Relaxed surfaces of RbAlHg2Te4 (P3121)

Miller indices refer to the conventional cell with roughly a = 7.3 Å, c = 19.4 Å. A slab's termination, or an adsorbate's site, needn't be the most stable one. Unless it was free, the lattice is the bulk crystal's, which may come from another functional.

A (0001) slab (6 Al, 12 Hg, 6 Rb and 24 Te atoms), relaxed in r2SCAN with the first 26 atoms held:
48
Lattice="7.3305 0 0 0 12.6968 0 0 0 35.1315" pbc="T T F"
Hg 3.461 4.125 12.227
Hg 7.127 10.473 12.227
Te 5.664 3.028 13.303
Te 1.998 9.377 13.303
Rb 3.588 0 14.361
Rb 7.254 6.348 14.361
Te 1.998 3.32 15.418
Te 5.664 9.668 15.418
Hg 7.127 2.223 16.494
Hg 3.461 8.572 16.494
Te 5.312 4.949 17.365
Te 1.647 11.297 17.365
Al 2.7 4.677 17.566
Al 6.365 11.025 17.566
Te 5.295 0.727 17.766
Te 1.63 7.075 17.766
Hg 2.028 0.935 18.637
Hg 5.693 7.284 18.637
Te 1.876 3.391 19.714
Te 5.541 9.739 19.714
Rb 5.536 3.108 20.771
Rb 1.871 9.456 20.771
Te 3.456 0.071 21.828
Te 7.121 6.419 21.828
Hg 1.842 5.06 22.905
Hg 5.507 11.408 22.905
Rb 5.715 9.587 8.314
Te 5.611 2.949 8.966
Te 2.053 9.369 8.971
Hg 5.657 5.311 10.175
Hg 2.046 11.758 10.214
Te 1.646 5.618 10.919
Te 5.31 12.013 10.98
Al 6.41 1.734 11.123
Al 2.712 7.992 11.169
Te 5.331 7.696 11.389
Te 1.662 1.381 11.472
Te 0.328 2.099 23.695
Te 4.024 8.493 23.71
Al 5.606 6.422 23.995
Al 1.919 12.691 23.978
Te 4.098 4.247 24.13
Te 0.362 10.596 24.232
Hg 5.451 1.201 24.937
Hg 1.81 7.647 24.945
Te 3.388 0.044 26.172
Te 7.093 6.429 26.169
Rb 1.787 3.36 26.775

A (10-12) slab (6 Al, 12 Hg, 6 Rb and 24 Te atoms), relaxed in r2SCAN with the first 18 atoms held:
48
Lattice="7.3305 0 0 0 23.0447 0 0 0 26.1467" pbc="T T F"
Hg 3.461 4.196 11.104
Rb 1.871 14.264 11.363
Te 1.63 10.444 11.694
Te 3.456 20.478 11.667
Hg 5.693 11.286 12
Te 0.388 17.72 12.309
Al 6.365 1.95 12.561
Te 5.664 4.49 12.612
Te 1.647 1.967 12.899
Te 5.312 8.938 13.248
Te 1.998 6.416 13.534
Al 2.7 8.956 13.586
Te 4.054 16.231 13.837
Hg 2.028 22.665 14.146
Te 5.295 0.462 14.452
Te 7.121 13.473 14.48
Rb 5.536 19.687 14.784
Hg 7.127 6.71 15.042
Te 1.554 12.557 7.795
Te 5.418 9.735 8.291
Te 0.415 19.835 8.538
Al 6.7 11.859 8.813
Te 1.995 4.597 8.876
Te 3.464 16.989 9.152
Hg 3.072 10.763 9.294
Hg 7.28 3.061 9.547
Rb 1.999 23.028 9.564
Hg 5.621 20.287 10.083
Te 5.651 1.051 10.172
Al 1.926 18.709 10.389
Rb 7.266 7.372 10.492
Te 5.512 13.477 10.473
Hg 5.513 17.165 10.863
Hg 1.847 16.786 15.284
Rb 3.601 3.534 15.655
Te 1.847 20.473 15.674
Al 5.591 15.241 15.758
Te 1.986 9.855 15.975
Hg 1.956 13.664 16.064
Hg 3.615 7.845 16.6
Rb 5.664 10.922 16.583
Hg 6.737 0.143 16.853
Te 7.13 16.962 16.994
Te 5.66 6.309 17.271
Al 3.035 22.091 17.334
Te 4.081 14.115 17.609
Te 1.753 1.171 17.856
Te 5.219 21.393 18.352

A (0001) slab (3 Al, 6 Hg, 3 Rb and 12 Te atoms), relaxed in r2SCAN with the first 12 atoms held:
24
Lattice="7.3305 0 0 -3.6652 6.3484 0 0 0 34.0741" pbc="T T F"
Hg 2.028 0.935 12.227
Te 1.876 3.391 13.303
Rb -1.794 3.108 14.361
Te 3.456 0.071 15.418
Hg 1.842 5.06 16.494
Te 0.388 2.126 17.365
Al 1.931 0 17.566
Te 4.054 4.222 17.766
Hg 5.507 1.288 18.637
Te -0.209 6.278 19.714
Rb 1.871 3.241 20.771
Te 5.541 2.958 21.828
Rb 3.608 0.294 8.444
Te 1.869 3.505 8.898
Hg -0.274 2.384 10.192
Te -2.058 4.946 10.864
Al 2.67 4.657 11.157
Te 5.359 0.722 11.526
Hg -1.573 5.357 23.065
Te 1.612 5.569 23.686
Al 6.318 1.62 23.979
Te 1.594 1.376 24.217
Hg 3.439 4.049 24.94
Te 5.584 2.971 26.093

A (01-12) slab (6 Al, 12 Hg, 6 Rb and 24 Te atoms), relaxed in r2SCAN with the first 16 atoms held:
48
Lattice="7.3305 0 0 0 23.0447 0 0 0 26.828" pbc="T T F"
Rb 5.536 7.062 11.592
Te 3.456 0.844 11.889
Hg 5.507 2.491 12.43
Te 0.388 4.014 12.429
Te 1.998 16.748 12.71
Hg 2.028 20.749 12.926
Hg 7.127 18.251 13.032
Te 1.63 11.756 13.248
Te 5.295 20.137 13.58
Hg 3.461 13.641 13.796
Hg 5.693 11.144 13.902
Te 5.664 15.144 14.118
Te 4.054 4.834 14.399
Hg 1.842 6.357 14.398
Te 7.121 8.004 14.939
Rb 1.871 1.786 15.236
Te 5.689 8.086 7.349
Hg 7.292 9.926 8.432
Te 1.929 11.705 8.804
Hg 3.584 8.219 8.946
Te 0.417 1.339 9.009
Hg 5.608 2.906 9.211
Te 3.474 4.46 9.523
Rb 5.752 21.345 10.037
Te 5.558 17.555 10.196
Te 2.107 20.323 10.273
Al 1.924 2.676 10.707
Rb 7.14 14.208 10.782
Te 1.897 8.135 11.035
Al 3.31 18.16 11.011
Al 2.639 10.66 11.101
Te 5.284 10.911 11.251
Te 1.619 20.981 15.577
Al 6.304 21.233 15.727
Te 5.562 0.713 15.793
Al 6.976 13.732 15.817
Rb 3.475 17.684 16.046
Al 5.589 6.171 16.121
Te 5.772 11.569 16.555
Te 1.893 14.338 16.632
Rb 2.087 10.548 16.791
Te 7.139 4.387 17.305
Hg 1.942 5.942 17.617
Te 4.082 7.509 17.819
Hg 7.249 0.629 17.882
Te 5.594 20.187 18.024
Hg 3.627 21.966 18.396
Te 2.024 0.761 19.479

A (01-13) slab (9 Al, 18 Hg, 9 Rb and 36 Te atoms), relaxed in r2SCAN with the first 34 atoms held:
72
Lattice="7.3305 0 0 -3.6652 27.066 0 0 0 30.4442" pbc="T T F"
Hg 5.507 11.066 12.461
Hg 5.693 2.293 12.712
Te 3.456 12.787 12.669
Te 0.388 9.573 12.76
Al 2.7 19.057 12.942
Te -2.018 19.391 12.995
Te 1.998 25.393 13.282
Hg -0.204 26.93 13.304
Te 1.63 1.821 13.473
Te 1.876 16.626 13.54
Al 1.931 11.212 14.13
Rb -1.794 15.676 14.083
Rb 5.536 6.747 14.177
Te 1.876 5.797 14.72
Te 1.63 20.603 14.787
Hg 3.461 22.559 14.956
Te -1.667 24.096 14.978
Te 5.312 3.032 15.265
Al 2.7 3.366 15.318
Te 0.388 12.85 15.5
Hg -1.638 20.13 15.548
Te 3.456 9.636 15.591
Hg 5.507 11.357 15.799
Rb 3.588 26.978 16.385
Hg 1.842 15.533 16.972
Hg 2.028 6.76 17.223
Te -0.209 17.255 17.18
Te 4.054 14.04 17.271
Al -0.965 23.524 17.453
Te 1.647 23.858 17.505
Te 1.998 2.795 17.793
Hg -0.204 4.331 17.815
Te 5.295 6.288 17.983
Te -1.789 21.093 18.051
Hg 2.022 6.437 8.027
Te -0.064 8.077 8.049
Te 4.193 4.897 8.124
Te 1.805 14.771 8.588
Te -1.478 11.904 9.272
Al -0.591 14.198 9.349
Al 5.685 6.566 9.514
Rb 2.121 11.071 9.484
Rb 2.082 2.271 9.717
Te 5.769 1.339 10.201
Te -1.951 16.226 10.194
Hg 0.04 17.989 10.411
Te 2.073 19.709 10.485
Te -1.764 25.664 10.699
Te 4.177 8.243 10.929
Te -0.12 5.083 11.113
Hg 2.253 15.606 11.08
Hg 1.888 6.877 11.244
Al 3.311 26.431 11.339
Rb -0.14 22.473 11.881
Rb 1.985 11.332 18.544
Rb 1.904 20.064 18.48
Al -1.752 15.7 18.697
Hg 2.511 25.68 19.326
Te 5.63 10.248 19.398
Hg 3.208 0.017 19.502
Te -2.021 24.918 19.519
Te 1.667 7.506 19.791
Al -0.963 7.772 19.872
Te 5.544 1.193 20.001
Te 4.055 17.35 20.081
Te -0.211 14.18 20.226
Hg 1.933 15.752 20.21
Rb 3.615 4.52 20.741
Hg 0.035 10.704 21.388
Te 5.619 7.207 22.323
Hg 3.699 9.085 22.274
Te 2.145 11.158 22.918
